Relaxed structures from a DFT study of these cases:
- (1-ethyl-1,4-cyclohexadiene)(ethylbenzene)ruthenium adsorbed on a full inhibitor layer of acetylacetone (enol) (bound by Hacac → C5H7O2* + ½ H2; 2.5 per nm²) on bare Ru(0001)
- the reaction [C5H7O2]* + Ru(PhEt)(Et-chd) → [C5H7O2]Ru(PhEt)* + Et-chd (Ru(PhEt)(Et-chd) = (1-ethyl-1,4-cyclohexadiene)(ethylbenzene)ruthenium) at a full inhibitor layer of acetylacetone (enol) (bound by Hacac → C5H7O2* + ½ H2; 2.5 per nm²) on bare Ru(0001)
- the reaction Ru(PhEt)(Et-chd) → Ru(PhEt)* + Et-chd* (Ru(PhEt)(Et-chd) = (1-ethyl-1,4-cyclohexadiene)(ethylbenzene)ruthenium) at a full inhibitor layer of acetylacetone (enol) (bound by Hacac → C5H7O2* + ½ H2; 2.5 per nm²) on bare Ru(0001)
- (1-ethyl-1,4-cyclohexadiene)(ethylbenzene)ruthenium adsorbed on a full inhibitor layer of acetylacetone (enol) (bound by Hacac → C5H7O2* + ½ H2; 2.5 per nm²), less one molecule per cell, on bare Ru(0001)
- the reaction [C5H7O2]* + Ru(PhEt)(Et-chd) → [C5H7O2]Ru(PhEt)* + Et-chd (Ru(PhEt)(Et-chd) = (1-ethyl-1,4-cyclohexadiene)(ethylbenzene)ruthenium) at a full inhibitor layer of acetylacetone (enol) (bound by Hacac → C5H7O2* + ½ H2; 2.5 per nm²), less one molecule per cell, on bare Ru(0001)
- the reaction Ru(PhEt)(Et-chd) → Ru(PhEt)* + Et-chd* (Ru(PhEt)(Et-chd) = (1-ethyl-1,4-cyclohexadiene)(ethylbenzene)ruthenium) at a full inhibitor layer of acetylacetone (enol) (bound by Hacac → C5H7O2* + ½ H2; 2.5 per nm²), less one molecule per cell, on bare Ru(0001)

They can include metastable forms and reference structures, such as a clean host or a free molecule. Learned potentials proposed many of the starting structures, and made any amorphous part.

A slab (C36H50O8Ru101), relaxed in r2SCAN+rVV10 with the first 50 atoms held:
195
Lattice="13.485 0 0 -6.7425 11.6784 0 0 0 30" pbc="T T F"
Ru 0 1.557 6
Ru 2.697 1.557 6
Ru 5.394 1.557 6
Ru 8.091 1.557 6
Ru 10.788 1.557 6
Ru -1.349 3.893 6
Ru 1.348 3.893 6
Ru 4.045 3.893 6
Ru 6.742 3.893 6
Ru 9.439 3.893 6
Ru -2.697 6.229 6
Ru 0 6.229 6
Ru 2.697 6.229 6
Ru 5.394 6.229 6
Ru 8.091 6.229 6
Ru -4.046 8.564 6
Ru -1.349 8.564 6
Ru 1.348 8.564 6
Ru 4.045 8.564 6
Ru 6.742 8.564 6
Ru -5.394 10.9 6
Ru -2.697 10.9 6
Ru 0 10.9 6
Ru 2.697 10.9 6
Ru 5.394 10.9 6
Ru 1.348 0.779 8.126
Ru 4.045 0.779 8.126
Ru 6.742 0.779 8.126
Ru 9.439 0.779 8.126
Ru 12.136 0.779 8.126
Ru 0 3.114 8.126
Ru 2.697 3.114 8.126
Ru 5.394 3.114 8.126
Ru 8.091 3.114 8.126
Ru 10.788 3.114 8.126
Ru -1.349 5.45 8.126
Ru 1.348 5.45 8.126
Ru 4.045 5.45 8.126
Ru 6.742 5.45 8.126
Ru 9.439 5.45 8.126
Ru -2.697 7.786 8.126
Ru 0 7.786 8.126
Ru 2.697 7.786 8.126
Ru 5.394 7.786 8.126
Ru 8.091 7.786 8.126
Ru -4.046 10.121 8.126
Ru -1.349 10.121 8.126
Ru 1.348 10.121 8.126
Ru 4.045 10.121 8.126
Ru 6.742 10.121 8.126
Ru 5.393 1.561 10.245
Ru -1.343 3.894 10.249
Ru 1.355 3.896 10.241
Ru 4.042 3.895 10.24
Ru 2.709 6.223 10.244
Ru 5.396 6.228 10.239
Ru -1.353 8.567 10.248
Ru 1.352 8.572 10.245
Ru 0.012 10.915 10.238
Ru 2.716 10.904 10.223
Ru 2.689 1.547 10.253
Ru 0.001 1.552 10.255
Ru 8.104 1.552 10.261
Ru 10.786 1.551 10.254
Ru 6.749 3.897 10.257
Ru 9.439 3.897 10.254
Ru -2.707 6.228 10.25
Ru 0.01 6.22 10.256
Ru 8.09 6.241 10.259
Ru -4.052 8.553 10.257
Ru 4.044 8.557 10.273
Ru 6.743 8.567 10.283
Ru -5.403 10.904 10.26
Ru -2.703 10.907 10.253
Ru 5.383 10.904 10.256
Ru 1.333 0.796 12.338
Ru 4.029 0.824 12.316
Ru 6.702 0.786 12.289
Ru 12.142 0.771 12.286
Ru -0.01 3.109 12.272
Ru 2.697 3.12 12.262
Ru 5.399 3.116 12.257
Ru 8.094 3.111 12.321
Ru 10.839 3.105 12.276
Ru -1.33 5.431 12.271
Ru 6.746 5.428 12.279
Ru 9.473 5.423 12.347
Ru -2.653 7.773 12.297
Ru -0.013 7.79 12.251
Ru 2.672 7.81 12.303
Ru 5.374 7.774 12.329
Ru -4.03 10.118 12.283
Ru -1.344 10.128 12.258
Ru 1.31 10.104 12.309
Ru 4.065 10.131 12.289
Ru 6.685 10.143 12.31
Ru 4.093 5.378 12.448
Ru 1.305 5.459 12.364
Ru 8.064 7.818 12.426
Ru 9.501 0.804 12.473
O 6.788 0.655 14.388
C 4.802 5.828 14.441
C 2.309 6.254 14.448
O 2.556 7.567 14.403
O -2.773 7.705 14.417
C 8.188 8.998 14.428
O -4.127 9.776 14.434
C 0.773 10.069 14.426
C 1.055 11.468 14.432
O 1.482 0.983 14.475
C 3.865 0.993 14.492
C 9.41 1.72 14.466
O 8.312 2.627 14.514
C 3.453 5.365 14.53
C 9.764 5.519 14.514
C 0.978 5.765 14.532
C -3.868 6.939 14.464
O 5.044 7.23 14.532
H -3.377 9.075 14.529
H 6.708 10.617 14.463
H -2.788 11.58 14.546
C 9.136 0.32 14.569
H 7.511 2.007 14.581
H 11.07 3.134 14.642
H 6.859 5.087 14.557
H 4.107 7.616 14.602
C 8.329 7.59 14.575
H -0.269 9.839 14.671
H -2.725 5.202 14.814
H 0.219 6.497 14.799
H 3.275 4.374 14.933
H 1.493 9.391 14.874
C 2.589 1.41 15.003
H 4.706 1.46 14.997
H 0.826 4.78 14.958
H 8.966 4.947 14.979
H 7.51 7.049 15.027
C 7.045 9.736 15.047
H 3.153 11.347 14.99
H 5.62 3.976 15.123
C 5.895 5.033 15.091
H 11.383 1.512 15.238
C 10.613 2.278 15.159
H 6.201 9.072 15.215
H 0.388 1.81 15.29
O 0.149 2.449 16.032
H 7.392 10.16 15.998
C 2.498 2.302 16.117
H 6.07 5.398 16.111
H 10.335 2.62 16.164
H -0.529 8.168 16.165
H 3.41 2.594 16.619
C 1.305 2.785 16.588
H -2.049 6.241 16.602
H -3.935 8.756 16.661
H 2.45 8.409 16.784
H -2.996 11.014 17.117
C -0.621 7.775 17.171
H 0.649 10.125 17.171
H 0.677 4.64 17.405
C -1.478 6.662 17.42
H 6.71 7.903 17.497
H 3.115 9.881 17.507
H 8.809 6.554 17.571
C 1.179 3.724 17.729
C 2.446 9.035 17.679
C -3.822 9.107 17.68
C 1.028 9.518 17.998
C -3.519 10.563 17.963
H 2.151 3.975 18.148
C 0.095 8.367 18.233
H -4.404 11.191 18.176
H 6.375 6.343 18.264
C 6.931 7.278 18.366
H 0.552 3.28 18.507
C 8.437 7.025 18.489
H 2.852 8.446 18.505
C -1.579 6.1 18.716
C -4.291 8.297 18.746
Ru -2.13 8.307 18.737
H -2.227 5.247 18.883
H 1.043 10.156 18.886
C -2.578 10.368 19.135
H 8.618 6.317 19.305
H 6.549 7.793 19.251
H -1.732 11.035 19.271
C -0.119 7.871 19.547
C -0.929 6.722 19.796
C -4.445 9.003 20.082
H -5.259 9.75 20.119
C -3.05 9.574 20.213
H 0.362 8.373 20.379
H -1.035 6.337 20.802
H -4.635 8.27 20.871
H -2.574 9.627 21.186

A slab (C36H50O8Ru101), relaxed in r2SCAN+rVV10 with the first 50 atoms held:
195
Lattice="13.485 0 0 -6.7425 11.6784 0 0 0 30" pbc="T T F"
Ru 0 1.557 6
Ru 2.697 1.557 6
Ru 5.394 1.557 6
Ru 8.091 1.557 6
Ru 10.788 1.557 6
Ru -1.349 3.893 6
Ru 1.348 3.893 6
Ru 4.045 3.893 6
Ru 6.742 3.893 6
Ru 9.439 3.893 6
Ru -2.697 6.229 6
Ru 0 6.229 6
Ru 2.697 6.229 6
Ru 5.394 6.229 6
Ru 8.091 6.229 6
Ru -4.046 8.564 6
Ru -1.349 8.564 6
Ru 1.348 8.564 6
Ru 4.045 8.564 6
Ru 6.742 8.564 6
Ru -5.394 10.9 6
Ru -2.697 10.9 6
Ru 0 10.9 6
Ru 2.697 10.9 6
Ru 5.394 10.9 6
Ru 1.348 0.779 8.126
Ru 4.045 0.779 8.126
Ru 6.742 0.779 8.126
Ru 9.439 0.779 8.126
Ru 12.136 0.779 8.126
Ru 0 3.114 8.126
Ru 2.697 3.114 8.126
Ru 5.394 3.114 8.126
Ru 8.091 3.114 8.126
Ru 10.788 3.114 8.126
Ru -1.349 5.45 8.126
Ru 1.348 5.45 8.126
Ru 4.045 5.45 8.126
Ru 6.742 5.45 8.126
Ru 9.439 5.45 8.126
Ru -2.697 7.786 8.126
Ru 0 7.786 8.126
Ru 2.697 7.786 8.126
Ru 5.394 7.786 8.126
Ru 8.091 7.786 8.126
Ru -4.046 10.121 8.126
Ru -1.349 10.121 8.126
Ru 1.348 10.121 8.126
Ru 4.045 10.121 8.126
Ru 6.742 10.121 8.126
Ru 2.682 1.556 10.24
Ru 5.399 1.561 10.239
Ru 1.358 3.894 10.244
Ru -2.706 6.227 10.249
Ru 2.71 6.22 10.246
Ru 5.397 6.226 10.239
Ru -1.348 8.566 10.25
Ru 1.351 8.573 10.246
Ru -2.699 10.89 10.243
Ru 0.013 10.911 10.239
Ru 2.714 10.904 10.226
Ru 10.784 1.55 10.254
Ru 0 1.553 10.25
Ru 8.102 1.551 10.262
Ru -1.343 3.891 10.252
Ru 4.033 3.9 10.252
Ru 6.75 3.896 10.257
Ru 9.441 3.896 10.256
Ru 0.011 6.217 10.257
Ru 8.092 6.24 10.259
Ru -4.05 8.555 10.255
Ru 4.044 8.558 10.269
Ru 6.744 8.566 10.278
Ru -5.402 10.902 10.261
Ru 5.382 10.902 10.252
Ru 1.309 0.784 12.328
Ru 4.036 0.791 12.275
Ru 6.701 0.784 12.286
Ru 12.139 0.771 12.283
Ru 2.731 3.046 12.333
Ru -0.01 3.105 12.274
Ru 5.412 3.124 12.251
Ru 8.091 3.115 12.32
Ru 10.845 3.103 12.279
Ru -1.328 5.43 12.271
Ru 6.75 5.43 12.279
Ru 9.476 5.426 12.346
Ru -2.65 7.776 12.296
Ru -0.007 7.779 12.253
Ru 2.674 7.813 12.299
Ru 5.376 7.778 12.322
Ru -4.023 10.119 12.29
Ru -1.346 10.131 12.259
Ru 1.302 10.105 12.316
Ru 4.064 10.134 12.287
Ru 6.683 10.14 12.307
Ru 1.312 5.456 12.354
Ru 8.07 7.817 12.409
Ru 9.489 0.809 12.475
Ru 4.098 5.391 12.457
H 3.988 0.856 14.141
C 3.56 1.938 14.177
O 6.735 0.667 14.395
C 4.834 5.888 14.447
C 2.341 6.294 14.443
O 2.573 7.608 14.403
O -2.76 7.716 14.413
C 8.217 9.031 14.433
C 0.747 10.08 14.443
H 6.7 10.619 14.435
C 1.007 11.483 14.443
O 1.419 0.968 14.456
C 9.364 1.737 14.467
O 8.266 2.642 14.507
C 3.491 5.42 14.539
C 9.765 5.538 14.51
C 1.013 5.79 14.515
C -3.859 6.958 14.454
O 5.059 7.293 14.515
H -3.354 9.112 14.545
O -4.103 9.806 14.453
C 9.09 0.338 14.571
H 7.464 2.022 14.575
H 11.006 3.165 14.635
H 6.893 5.156 14.575
C 8.343 7.62 14.556
H 4.117 7.669 14.587
H 4.311 2.509 14.726
H -0.285 9.818 14.696
H -2.728 5.222 14.822
H 0.255 6.53 14.766
C 2.31 1.809 14.892
H 3.313 4.433 14.938
H 1.491 9.424 14.887
H 0.87 4.818 14.979
H 8.962 4.971 14.973
H 7.519 7.089 15.01
C 7.06 9.758 15.037
H 3.105 11.369 15
C 5.937 5.125 15.121
H 11.34 1.548 15.241
C 10.563 2.303 15.157
H 5.674 4.071 15.213
H 6.23 9.081 15.213
H 0.282 1.127 15.551
H 7.396 10.206 15.981
C 2.052 2.513 16.107
H 6.117 5.539 16.122
H 10.283 2.646 16.162
H -1.347 6.548 16.253
O -0.065 1.525 16.407
H 2.817 3.157 16.518
H 0.497 8.058 16.626
H -4.151 8.289 16.694
C 0.887 2.356 16.812
H -2.664 10.252 17.033
H 10.272 5.184 17.178
H 1.954 6.066 17.177
C -1.392 6.359 17.32
H 2.837 7.59 17.321
H 6.373 8.252 17.5
H 8.063 6.417 17.711
C 2.019 7 17.74
C 0.697 7.769 17.66
C -3.962 8.666 17.692
H -0.326 3.683 17.935
C -2.465 5.585 17.851
C -3.297 10.011 17.889
H -3.994 10.858 18.033
C 0.571 3.072 18.072
C -0.453 6.957 18.181
H 0.778 8.695 18.238
H 5.641 6.845 18.285
H 1.391 3.717 18.381
C 6.402 7.623 18.393
C 7.797 7.022 18.587
H 2.267 6.755 18.775
C -4.64 8.081 18.792
H 0.351 2.353 18.864
Ru -2.551 7.534 18.851
C -2.454 9.665 19.098
C -2.54 5.3 19.242
H 6.121 8.245 19.246
H -1.466 10.098 19.217
H 7.784 6.344 19.447
H 10.15 4.673 19.627
C -0.625 6.774 19.588
H -5.218 9.821 20.044
C -1.622 5.904 20.113
C -4.622 8.891 20.077
C -3.128 9.096 20.209
H 0.048 7.285 20.268
H 8.483 8.287 20.905
H -1.696 5.75 21.183
H -2.666 9.093 21.191

A slab (C20H28O8Ru100), relaxed in r2SCAN+rVV10 with the first 50 atoms held:
156
Lattice="13.485 0 0 -6.7425 11.6784 0 0 0 27.5" pbc="T T F"
Ru 0 1.557 6
Ru 2.697 1.557 6
Ru 5.394 1.557 6
Ru 8.091 1.557 6
Ru 10.788 1.557 6
Ru -1.349 3.893 6
Ru 1.348 3.893 6
Ru 4.045 3.893 6
Ru 6.742 3.893 6
Ru 9.439 3.893 6
Ru -2.697 6.229 6
Ru 0 6.229 6
Ru 2.697 6.229 6
Ru 5.394 6.229 6
Ru 8.091 6.229 6
Ru -4.046 8.564 6
Ru -1.349 8.564 6
Ru 1.348 8.564 6
Ru 4.045 8.564 6
Ru 6.742 8.564 6
Ru -5.394 10.9 6
Ru -2.697 10.9 6
Ru 0 10.9 6
Ru 2.697 10.9 6
Ru 5.394 10.9 6
Ru 1.348 0.779 8.126
Ru 4.045 0.779 8.126
Ru 6.742 0.779 8.126
Ru 9.439 0.779 8.126
Ru 12.136 0.779 8.126
Ru 0 3.114 8.126
Ru 2.697 3.114 8.126
Ru 5.394 3.114 8.126
Ru 8.091 3.114 8.126
Ru 10.788 3.114 8.126
Ru -1.349 5.45 8.126
Ru 1.348 5.45 8.126
Ru 4.045 5.45 8.126
Ru 6.742 5.45 8.126
Ru 9.439 5.45 8.126
Ru -2.697 7.786 8.126
Ru 0 7.786 8.126
Ru 2.697 7.786 8.126
Ru 5.394 7.786 8.126
Ru 8.091 7.786 8.126
Ru -4.046 10.121 8.126
Ru -1.349 10.121 8.126
Ru 1.348 10.121 8.126
Ru 4.045 10.121 8.126
Ru 6.742 10.121 8.126
Ru 0 1.554 10.249
Ru 2.682 1.556 10.238
Ru 5.399 1.561 10.238
Ru 1.358 3.896 10.246
Ru 2.709 6.22 10.247
Ru 5.398 6.226 10.239
Ru -1.349 8.566 10.25
Ru 1.352 8.573 10.246
Ru -2.7 10.889 10.243
Ru 0.013 10.911 10.237
Ru 2.714 10.904 10.225
Ru 10.785 1.55 10.254
Ru 8.103 1.551 10.261
Ru -1.343 3.891 10.253
Ru 4.032 3.899 10.251
Ru 6.75 3.897 10.257
Ru 9.441 3.897 10.257
Ru -2.707 6.228 10.25
Ru 0.013 6.216 10.26
Ru 8.094 6.241 10.262
Ru -4.052 8.554 10.257
Ru 4.044 8.558 10.269
Ru 6.745 8.564 10.278
Ru -5.402 10.901 10.259
Ru 5.382 10.901 10.251
Ru 5.413 3.123 12.249
Ru 1.309 0.781 12.324
Ru 4.036 0.792 12.273
Ru 6.7 0.783 12.284
Ru 12.139 0.771 12.283
Ru 2.729 3.045 12.334
Ru -0.01 3.104 12.274
Ru 8.091 3.114 12.32
Ru 10.845 3.102 12.28
Ru -1.328 5.43 12.272
Ru 6.75 5.43 12.279
Ru -2.65 7.778 12.297
Ru -0.006 7.78 12.253
Ru 2.675 7.813 12.299
Ru 5.378 7.777 12.322
Ru -4.025 10.119 12.29
Ru -1.346 10.132 12.259
Ru 1.302 10.105 12.315
Ru 4.064 10.135 12.287
Ru 6.682 10.139 12.304
Ru 9.48 5.425 12.351
Ru 1.312 5.46 12.363
Ru 8.073 7.819 12.418
Ru 9.488 0.808 12.474
Ru 4.098 5.391 12.451
H 3.997 0.85 14.136
C 3.563 1.93 14.174
O 6.726 0.665 14.391
O 1.425 0.951 14.447
C 4.832 5.884 14.437
O 2.578 7.611 14.404
O -2.749 7.732 14.415
C 0.727 10.076 14.438
H 6.681 10.591 14.433
C 0.994 11.477 14.44
C 9.354 1.729 14.465
O 8.258 2.636 14.504
C 3.486 5.42 14.532
C 9.794 5.547 14.519
C 1.01 5.8 14.541
C 2.337 6.3 14.456
C -3.841 6.966 14.469
O 5.06 7.289 14.51
C 8.224 9.027 14.457
H -3.349 9.113 14.541
O -4.102 9.808 14.46
C 9.078 0.33 14.569
H 7.454 2.018 14.57
H 10.989 3.16 14.63
H 6.893 5.155 14.571
C 8.359 7.62 14.578
H 4.116 7.666 14.582
H 4.309 2.506 14.726
H -0.31 9.822 14.68
H -2.695 5.244 14.834
H 0.246 6.53 14.807
C 2.311 1.8 14.88
H 3.309 4.432 14.93
H 1.458 9.411 14.889
H 0.879 4.817 14.984
H 8.997 4.975 14.988
H 7.535 7.078 15.018
H 3.092 11.36 14.997
C 5.931 5.117 15.11
C 7.06 9.749 15.051
H 11.329 1.544 15.238
C 10.551 2.297 15.155
H 5.671 4.061 15.188
H 6.241 9.063 15.245
H 0.278 1.114 15.52
H 7.388 10.226 15.981
C 2.039 2.51 16.091
H 6.105 5.518 16.117
H 10.269 2.641 16.158
O -0.077 1.512 16.375
H 2.794 3.164 16.502
C 0.87 2.348 16.783
H -0.364 3.665 17.887
C 0.539 3.068 18.037
H 1.351 3.72 18.348
H 0.32 2.352 18.833

A slab (C28H38O8Ru101), relaxed in r2SCAN+rVV10 with the first 50 atoms held:
175
Lattice="13.485 0 0 -6.7425 11.6784 0 0 0 30" pbc="T T F"
Ru 0 1.557 6
Ru 2.697 1.557 6
Ru 5.394 1.557 6
Ru 8.091 1.557 6
Ru 10.788 1.557 6
Ru -1.349 3.893 6
Ru 1.348 3.893 6
Ru 4.045 3.893 6
Ru 6.742 3.893 6
Ru 9.439 3.893 6
Ru -2.697 6.229 6
Ru 0 6.229 6
Ru 2.697 6.229 6
Ru 5.394 6.229 6
Ru 8.091 6.229 6
Ru -4.046 8.564 6
Ru -1.349 8.564 6
Ru 1.348 8.564 6
Ru 4.045 8.564 6
Ru 6.742 8.564 6
Ru -5.394 10.9 6
Ru -2.697 10.9 6
Ru 0 10.9 6
Ru 2.697 10.9 6
Ru 5.394 10.9 6
Ru 1.348 0.779 8.126
Ru 4.045 0.779 8.126
Ru 6.742 0.779 8.126
Ru 9.439 0.779 8.126
Ru 12.136 0.779 8.126
Ru 0 3.114 8.126
Ru 2.697 3.114 8.126
Ru 5.394 3.114 8.126
Ru 8.091 3.114 8.126
Ru 10.788 3.114 8.126
Ru -1.349 5.45 8.126
Ru 1.348 5.45 8.126
Ru 4.045 5.45 8.126
Ru 6.742 5.45 8.126
Ru 9.439 5.45 8.126
Ru -2.697 7.786 8.126
Ru 0 7.786 8.126
Ru 2.697 7.786 8.126
Ru 5.394 7.786 8.126
Ru 8.091 7.786 8.126
Ru -4.046 10.121 8.126
Ru -1.349 10.121 8.126
Ru 1.348 10.121 8.126
Ru 4.045 10.121 8.126
Ru 6.742 10.121 8.126
Ru 2.683 1.556 10.24
Ru 5.403 1.559 10.243
Ru 4.032 3.897 10.249
Ru 2.711 6.219 10.243
Ru 5.396 6.226 10.239
Ru -1.348 8.569 10.244
Ru 1.352 8.563 10.238
Ru -2.699 10.887 10.238
Ru 0.002 10.917 10.231
Ru 2.716 10.91 10.228
Ru 0.002 1.555 10.251
Ru 8.101 1.55 10.266
Ru 10.785 1.551 10.253
Ru -1.343 3.892 10.252
Ru 1.36 3.9 10.255
Ru 6.749 3.897 10.257
Ru 9.44 3.898 10.259
Ru -2.707 6.229 10.254
Ru 0.015 6.217 10.259
Ru 8.095 6.242 10.261
Ru -4.053 8.554 10.258
Ru 4.044 8.561 10.268
Ru 6.743 8.563 10.281
Ru -5.402 10.903 10.259
Ru 5.379 10.902 10.253
Ru -0.018 7.782 12.244
Ru 1.308 0.782 12.327
Ru 4.043 0.788 12.278
Ru 6.702 0.775 12.305
Ru 12.142 0.771 12.283
Ru 2.732 3.042 12.334
Ru -0.01 3.102 12.275
Ru 5.415 3.121 12.25
Ru 8.086 3.118 12.322
Ru 10.844 3.104 12.278
Ru -1.323 5.436 12.271
Ru 6.751 5.432 12.277
Ru -2.647 7.782 12.304
Ru 2.668 7.811 12.296
Ru 5.369 7.779 12.323
Ru -4.022 10.118 12.29
Ru -1.349 10.128 12.256
Ru 1.338 10.106 12.284
Ru 4.069 10.128 12.295
Ru 6.686 10.139 12.301
Ru 4.104 5.39 12.45
Ru 9.479 5.428 12.354
Ru 1.307 5.462 12.409
Ru 8.066 7.824 12.431
Ru 9.495 0.816 12.48
H 1.643 9.419 13.989
H 4 0.801 14.133
C 3.583 1.891 14.181
O 6.766 0.612 14.445
C 9.38 1.771 14.448
C 4.763 5.862 14.441
C 2.219 6.182 14.446
O 2.413 7.539 14.444
O -2.765 7.731 14.429
C 8.204 9.025 14.445
O 1.423 0.957 14.459
O 8.26 2.653 14.515
C 3.421 5.376 14.516
C 9.777 5.546 14.522
C -3.858 6.965 14.474
H -3.367 9.112 14.545
H -0.181 9.745 14.538
O -4.119 9.808 14.462
H 6.701 10.622 14.456
C 1.071 11.479 14.466
C 9.137 0.369 14.578
H 7.475 2.023 14.593
H 11.019 3.213 14.588
H 6.829 5.164 14.576
C 0.917 5.644 14.588
O 5.012 7.268 14.554
C 8.34 7.616 14.584
H 4.117 7.682 14.636
C 0.875 10.049 14.574
H 4.339 2.455 14.73
H -2.713 5.244 14.843
C 2.334 1.782 14.89
H 3.279 4.373 14.89
H 0.135 6.347 14.872
H 0.823 4.645 15.002
H 8.977 4.973 14.982
H 7.518 7.074 15.031
C 7.044 9.75 15.048
H 3.168 11.415 15.002
C 10.576 2.361 15.126
H 5.623 4.029 15.149
C 5.866 5.091 15.108
H 11.354 1.61 15.227
H 6.203 9.078 15.192
H 0.29 1.146 15.541
H 7.362 10.177 16.008
C 2.088 2.491 16.109
H 10.291 2.729 16.121
H 6.031 5.462 16.127
Ru 1.826 8.81 16.06
O -0.055 1.555 16.397
H 2.86 3.132 16.511
C 0.918 2.364 16.801
H 5.55 7.975 17.143
H 3.846 6.115 17.152
H -0.643 7.81 17.38
H -0.246 10.292 17.432
H 1.318 6.265 17.529
C 0.351 8.204 17.557
C 0.575 9.606 17.602
C 1.465 7.333 17.661
H 2.065 11.183 17.734
C 1.892 10.115 17.765
H -0.249 3.772 17.867
C 2.788 7.818 17.858
C 2.992 9.222 17.891
C 0.604 3.111 18.047
C 3.914 6.823 17.987
H 3.993 9.624 17.977
C 5.313 7.417 18.051
H 6.057 6.627 18.157
H 1.453 3.707 18.374
H 0.313 2.423 18.843
H 3.732 6.232 18.893
H 5.424 8.086 18.906

A slab (C28H38O8Ru101, net moment 0.9 μB), relaxed in r2SCAN+rVV10 with the first 50 atoms held:
175
Lattice="13.485 0 0 -6.7425 11.6784 0 0 0 30" pbc="T T F"
Ru 0 1.557 6
Ru 2.697 1.557 6
Ru 5.394 1.557 6
Ru 8.091 1.557 6
Ru 10.788 1.557 6
Ru -1.349 3.893 6
Ru 1.348 3.893 6
Ru 4.045 3.893 6
Ru 6.742 3.893 6
Ru 9.439 3.893 6
Ru -2.697 6.229 6
Ru 0 6.229 6
Ru 2.697 6.229 6
Ru 5.394 6.229 6
Ru 8.091 6.229 6
Ru -4.046 8.564 6
Ru -1.349 8.564 6
Ru 1.348 8.564 6
Ru 4.045 8.564 6
Ru 6.742 8.564 6
Ru -5.394 10.9 6
Ru -2.697 10.9 6
Ru 0 10.9 6
Ru 2.697 10.9 6
Ru 5.394 10.9 6
Ru 1.348 0.779 8.126
Ru 4.045 0.779 8.126
Ru 6.742 0.779 8.126
Ru 9.439 0.779 8.126
Ru 12.136 0.779 8.126
Ru 0 3.114 8.126
Ru 2.697 3.114 8.126
Ru 5.394 3.114 8.126
Ru 8.091 3.114 8.126
Ru 10.788 3.114 8.126
Ru -1.349 5.45 8.126
Ru 1.348 5.45 8.126
Ru 4.045 5.45 8.126
Ru 6.742 5.45 8.126
Ru 9.439 5.45 8.126
Ru -2.697 7.786 8.126
Ru 0 7.786 8.126
Ru 2.697 7.786 8.126
Ru 5.394 7.786 8.126
Ru 8.091 7.786 8.126
Ru -4.046 10.121 8.126
Ru -1.349 10.121 8.126
Ru 1.348 10.121 8.126
Ru 4.045 10.121 8.126
Ru 6.742 10.121 8.126
Ru 2.683 1.557 10.239
Ru 5.403 1.56 10.242
Ru 4.032 3.899 10.25
Ru 2.711 6.22 10.245
Ru 5.397 6.226 10.239
Ru -1.348 8.569 10.244
Ru 1.351 8.563 10.239
Ru -2.7 10.888 10.239
Ru 0.003 10.917 10.231
Ru 2.714 10.908 10.228
Ru 0.002 1.555 10.251
Ru 8.101 1.55 10.266
Ru 10.784 1.551 10.253
Ru -1.343 3.891 10.251
Ru 1.36 3.9 10.254
Ru 6.75 3.897 10.258
Ru 9.44 3.897 10.258
Ru -2.708 6.228 10.253
Ru 0.014 6.218 10.259
Ru 8.094 6.242 10.262
Ru -4.053 8.554 10.258
Ru 4.043 8.56 10.27
Ru 6.743 8.562 10.281
Ru -5.401 10.902 10.259
Ru 5.379 10.902 10.251
Ru -0.019 7.779 12.243
Ru 1.309 0.782 12.326
Ru 4.041 0.788 12.277
Ru 6.7 0.778 12.302
Ru 12.141 0.771 12.282
Ru 2.732 3.043 12.335
Ru -0.01 3.103 12.275
Ru 5.415 3.123 12.251
Ru 8.088 3.116 12.323
Ru 10.845 3.104 12.278
Ru -1.323 5.435 12.27
Ru 6.751 5.431 12.278
Ru -2.648 7.78 12.303
Ru 2.668 7.814 12.301
Ru 5.369 7.78 12.324
Ru -4.022 10.118 12.29
Ru -1.349 10.129 12.255
Ru 1.335 10.108 12.292
Ru 4.071 10.132 12.29
Ru 6.685 10.139 12.3
Ru 9.479 5.426 12.354
Ru 1.309 5.463 12.4
Ru 8.066 7.824 12.432
Ru 9.493 0.813 12.478
Ru 4.104 5.392 12.454
H 1.479 9.345 13.977
H 4 0.816 14.133
C 3.576 1.902 14.18
O 6.756 0.624 14.438
C 4.777 5.866 14.443
O -2.762 7.725 14.427
C 8.209 9.021 14.445
O 1.421 0.956 14.455
C 9.378 1.741 14.452
O 8.269 2.637 14.515
C 3.435 5.383 14.521
C 9.78 5.541 14.522
C 2.24 6.199 14.459
C -3.854 6.96 14.474
O 2.438 7.552 14.471
H -3.362 9.108 14.544
O -4.113 9.804 14.462
H 6.704 10.616 14.454
C 1.045 11.467 14.459
C 9.12 0.338 14.571
H 7.476 2.013 14.592
H 11.012 3.18 14.613
H 6.843 5.164 14.583
C 0.938 5.657 14.583
O 5.019 7.273 14.551
C 8.344 7.613 14.584
H 4.114 7.674 14.634
H -0.272 9.797 14.57
C 0.797 10.047 14.588
H 4.329 2.469 14.731
H -2.71 5.236 14.841
C 2.327 1.783 14.89
H 3.288 4.38 14.896
H 0.153 6.354 14.87
H 0.846 4.655 14.991
H 8.98 4.968 14.983
H 7.522 7.072 15.032
C 7.049 9.747 15.049
H 3.141 11.377 15.002
C 10.574 2.318 15.14
C 5.879 5.098 15.115
H 11.355 1.567 15.225
H 5.634 4.037 15.164
H 6.211 9.073 15.198
H 0.291 1.121 15.544
H 7.369 10.178 16.006
C 2.078 2.481 16.115
H 10.291 2.666 16.142
H 6.042 5.477 16.132
Ru 1.712 8.784 16.093
O -0.051 1.513 16.409
H 2.848 3.12 16.525
C 0.916 2.328 16.817
H 5.422 8.058 17.144
H 3.778 6.143 17.174
H -0.75 7.701 17.429
H -0.42 10.192 17.461
H 1.26 6.218 17.556
C 0.232 8.123 17.599
C 0.42 9.529 17.631
C 1.372 7.29 17.69
C 1.722 10.079 17.813
H 1.858 11.153 17.795
H -0.272 3.676 17.94
C 2.681 7.816 17.893
C 3.837 6.853 18.008
C 2.844 9.222 17.963
C 0.608 3.042 18.082
H 5.988 6.716 18.137
C 5.219 7.486 18.051
H 3.83 9.653 18.078
H 1.445 3.657 18.405
H 0.359 2.325 18.869
H 3.684 6.257 18.917
H 5.329 8.151 18.91
